Relaxed surfaces of HgSnIn2P4 (I-42m)

Miller indices refer to the conventional cell with roughly a = 5.9 Å, c = 11.7 Å. A slab's termination, or an adsorbate's site, needn't be the most stable one. Unless it was free, the lattice is the bulk crystal's, which may come from another functional.

A (103) slab (8 Hg, 16 In, 32 P and 8 Sn atoms), relaxed in r2SCAN:
64
Lattice="5.9131 0 0 0 21.2559 0 0 0 27.3707" pbc="T T F"
P 4.413 5.112 7.403
Sn 5.296 2.729 7.629
P 2.245 15.229 7.974
P 4.193 9.227 8.184
P 1.367 19.74 8.201
In 5.548 7.058 8.456
In 2.709 17.626 8.628
P 3.882 13.923 8.784
Hg 2.681 0.395 9.098
P 1.501 2.719 9.069
Hg 5.878 10.54 9.281
In 2.948 4.778 9.482
In 0.079 15.298 9.514
P 1.548 6.855 10.081
P 4.702 17.462 10.137
Sn 2.999 8.903 10.416
Sn 0.118 19.544 10.389
P 4.553 0.311 10.809
P 1.668 11.027 10.921
In 3.11 13.276 11.11
In 0.087 2.392 11.209
P 4.429 4.395 11.572
P 1.421 15.058 11.73
Hg 3.034 17.044 12.079
Hg 0.016 6.379 12.15
P 4.477 8.505 12.433
P 1.569 19.141 12.438
In 0.047 10.558 12.904
In 3.07 21.154 12.885
P 1.56 1.958 13.234
P 4.483 12.626 13.21
Sn 3.01 3.984 13.619
Sn 0.053 14.613 13.752
P 4.517 16.638 14.137
P 1.527 5.971 14.16
In 3.004 8.039 14.466
In 0.114 18.699 14.486
P 1.52 10.092 14.938
P 4.526 20.712 14.932
Hg 2.973 12.217 15.221
Hg 0.077 1.553 15.292
P 4.378 3.539 15.641
P 1.472 14.202 15.798
In 3.044 16.204 16.162
In 0.154 5.321 16.26
P 4.624 7.569 16.45
P 1.597 18.285 16.562
Sn 0.043 9.693 16.955
Sn 3.075 20.308 16.982
P 1.745 1.134 17.234
P 4.505 11.741 17.29
In 3.036 3.298 17.857
In 5.904 13.819 17.888
Hg 2.921 8.057 18.089
P 4.457 15.877 18.301
Hg 5.638 18.202 18.273
P 0.926 4.674 18.587
In 5.665 0.97 18.743
In 2.592 11.539 18.914
P 1.236 9.369 19.186
P 4.324 20.113 19.17
P 5.202 3.368 19.396
Sn 2.339 15.867 19.742
P 1.456 13.485 19.967

A (103) slab (4 Hg, 8 In, 16 P and 4 Sn atoms), relaxed in r2SCAN with the first 12 atoms held:
32
Lattice="5.9131 0 0 -2.9565 10.628 0 0 0 26.9611" pbc="T T F"
In 0 2.371 11.242
P 4.415 4.401 11.669
Hg 0 6.452 12.057
P -1.498 8.503 12.444
In 0 10.532 12.871
P 1.498 1.966 13.276
Sn 2.957 3.984 13.685
P 1.498 6.002 14.095
In 2.957 8.065 14.5
P 1.459 10.094 14.926
Hg 0 1.517 15.314
P 4.415 3.568 15.702
P 4.377 5.146 7.455
Sn -0.661 2.779 7.646
P -1.709 9.242 8.196
In -0.373 7.117 8.477
Hg 2.581 0.494 9.125
P 1.431 2.78 9.13
In 2.959 4.778 9.562
P 1.556 6.863 10.06
Sn 2.985 8.921 10.377
P 4.464 0.299 10.822
In 0.159 5.406 16.238
P -1.315 7.606 16.485
Sn 0.043 9.718 16.977
P 1.671 1.166 17.285
In 3.011 3.352 17.865
Hg 2.955 8.193 18.161
P 0.918 4.738 18.579
In 5.58 1.093 18.805
P 1.282 9.56 19.209
P -0.737 3.487 19.439

A (001) slab (6 Hg, 12 In, 24 P and 6 Sn atoms), relaxed in r2SCAN with the first 24 atoms held:
48
Lattice="8.3623 0 0 0 8.3623 0 0 0 30.4521" pbc="T T F"
P 0 2.063 11.572
P 4.181 2.118 11.572
P 4.181 6.244 11.572
P 0 6.3 11.572
Sn 0 0 13.025
Hg 4.181 0 13.025
Hg 0 4.181 13.025
Sn 4.181 4.181 13.025
P 2.063 0 14.479
P 6.3 0 14.479
P 2.118 4.181 14.479
P 6.244 4.181 14.479
In 2.091 2.091 15.953
In 6.272 2.091 15.953
In 2.091 6.272 15.953
In 6.272 6.272 15.953
P 0 2.118 17.427
P 4.181 2.063 17.427
P 0 6.244 17.427
P 4.181 6.3 17.427
Hg 0 0 18.881
Sn 4.181 0 18.881
Sn 0 4.181 18.881
Hg 4.181 4.181 18.881
Sn 4.181 0.17 6.703
Hg 4.181 2.889 7.352
Sn 0 3.265 7.405
Hg 0 0.031 8.076
P 2.082 4.175 8.519
P 6.281 4.175 8.519
P 2.351 8.338 8.633
P 6.011 8.338 8.633
In 2.101 2.112 10.103
In 6.261 2.112 10.103
In 2.105 6.202 10.083
In 6.258 6.202 10.083
P 2.18 0.001 20.35
P 6.182 0.001 20.35
P 2.005 4.183 20.354
P 6.358 4.183 20.354
In 2.306 2.114 21.855
In 6.056 2.114 21.855
In 2.305 6.251 21.856
In 6.057 6.251 21.856
P 0 1.025 22.834
P 0 7.341 22.837
P 4.181 3.062 23.368
P 4.181 5.302 23.367

A (110) slab (3 Hg, 6 In, 12 P and 3 Sn atoms), relaxed in r2SCAN with the first 8 atoms held:
24
Lattice="7.1949 0 0 -2.3353 6.8053 0 0 0 24.8207" pbc="T T F"
In 3.597 0 11.379
P 3.613 2.558 11.351
In -1.168 3.403 11.379
P -1.152 5.961 11.407
Sn 0 0 13.47
P 0.016 2.523 13.47
Hg 2.43 3.403 13.47
P 2.478 5.971 13.47
P -1.262 6.039 6.788
P 3.492 2.644 7.121
In 3.229 0.148 7.628
In 5.768 3.703 7.628
Hg -2.19 6.702 9.11
P 0.05 2.507 9.299
Sn 2.412 3.415 9.268
P 2.504 5.944 9.299
P -1.152 5.961 15.526
P 3.669 2.517 15.579
In -1.124 3.409 15.617
In 1.27 6.762 15.617
Hg 6.817 0.27 17.228
Sn 2.126 3.619 17.171
P -0.051 2.69 17.845
P 2.299 5.98 17.845

A (102) slab (5 Hg, 10 In, 20 P and 5 Sn atoms), relaxed in r2SCAN:
40
Lattice="5.9131 0 0 0 16.6431 0 0 0 22.7032" pbc="T T F"
P 4.318 2.16 6.865
P 4.442 6.293 6.903
P 4.32 14.458 7.001
P 4.426 10.308 7.105
Hg 5.468 0.034 7.47
In 5.608 4.153 7.605
Sn 5.646 8.242 7.738
In 5.641 12.455 7.717
In 3.103 2.053 9.104
P 1.589 16.614 9.109
Hg 3.2 6.194 9.232
Sn 3.062 14.57 9.166
P 1.613 4.16 9.269
In 3.037 10.349 9.299
P 1.635 12.474 9.33
P 1.593 8.241 9.376
In 0.128 16.634 11.195
P 4.561 2.083 11.278
P 4.491 14.575 11.285
Sn 0.166 4.12 11.352
P 4.561 6.157 11.425
P 4.491 10.308 11.418
Hg 0.013 12.441 11.352
In 0.128 8.249 11.508
P 1.593 -0.001 13.327
P 1.613 4.08 13.434
P 1.635 12.409 13.373
In 3.037 14.534 13.404
Hg 3.2 2.046 13.472
Sn 3.062 10.313 13.537
In 3.103 6.187 13.6
P 1.589 8.269 13.595
In 5.641 12.428 14.986
Sn 5.646 16.641 14.965
In 5.608 4.086 15.098
Hg 5.468 8.206 15.233
P 4.426 14.575 15.599
P 4.32 10.425 15.702
P 4.442 1.947 15.8
P 4.318 6.079 15.838

A (101) slab (9 Hg, 18 In, 36 P and 9 Sn atoms), relaxed in r2SCAN with the first 36 atoms held:
72
Lattice="7.1949 0 0 0.0945 16.1723 0 0 0 30.8569" pbc="T T F"
In 3.597 4.864 11.811
In 6.027 10.255 11.811
In 1.262 15.646 11.811
P 7.179 1.65 12.448
P 2.414 7.041 12.448
P 4.844 12.432 12.448
Hg 4.765 1.095 13.13
Hg 7.195 6.486 13.13
Hg 2.43 11.877 13.13
P 3.582 3.271 13.812
P 6.012 8.662 13.812
P 1.247 14.053 13.812
In 1.168 2.717 14.45
In 3.597 8.107 14.45
In 6.027 13.498 14.45
P 7.147 4.865 15.123
P 2.382 10.255 15.123
P 4.812 15.646 15.123
Sn 4.765 4.338 15.769
Sn 7.195 9.729 15.769
Sn 2.43 15.12 15.769
P 1.152 1.081 16.416
P 3.582 6.471 16.416
P 6.012 11.862 16.416
In 5.933 0.569 17.089
In 1.168 5.96 17.089
In 3.597 11.35 17.089
P 4.749 2.745 17.727
P 7.179 8.136 17.727
P 2.414 13.527 17.727
Hg 2.335 2.19 18.409
Hg 4.765 7.581 18.409
Hg 7.195 12.972 18.409
P 1.152 4.367 19.09
P 3.582 9.757 19.09
P 6.012 15.148 19.09
P 2.977 15.634 7.436
Hg 0.691 0.416 8.117
P 6.2 2.261 8.276
P 3.496 13.639 8.276
P 1.298 7.805 8.39
Hg 2.047 5.551 8.752
In 3.973 1.222 9.013
In 6.324 7.335 9.645
In 1.516 12.738 9.584
P 4.851 9.356 9.689
P 7.119 14.643 9.836
P 2.528 3.463 9.854
Sn 0.024 3.112 10.397
Sn 2.559 8.646 10.461
Sn 4.775 14.045 10.506
P 6.04 5.298 11.099
P 1.273 10.748 11.112
P 3.594 0.007 11.237
In 5.975 3.818 19.739
In 3.579 14.664 19.684
In 1.251 9.013 19.842
P 7.082 11.233 20.339
P 4.72 5.941 20.382
P 2.196 0.591 20.485
Sn 6.943 0.192 21.088
Sn 2.368 5.296 21.1
Sn 4.715 10.604 21.174
P 3.444 12.843 21.575
In 3.372 2.534 21.664
P 5.918 2.37 21.872
P 1.321 7.468 21.953
In 5.98 7.474 21.985
In 0.944 12.801 21.952
Hg 5.126 13.959 22.858
P 4.851 9.308 23.201
P 0.126 14.859 23.195
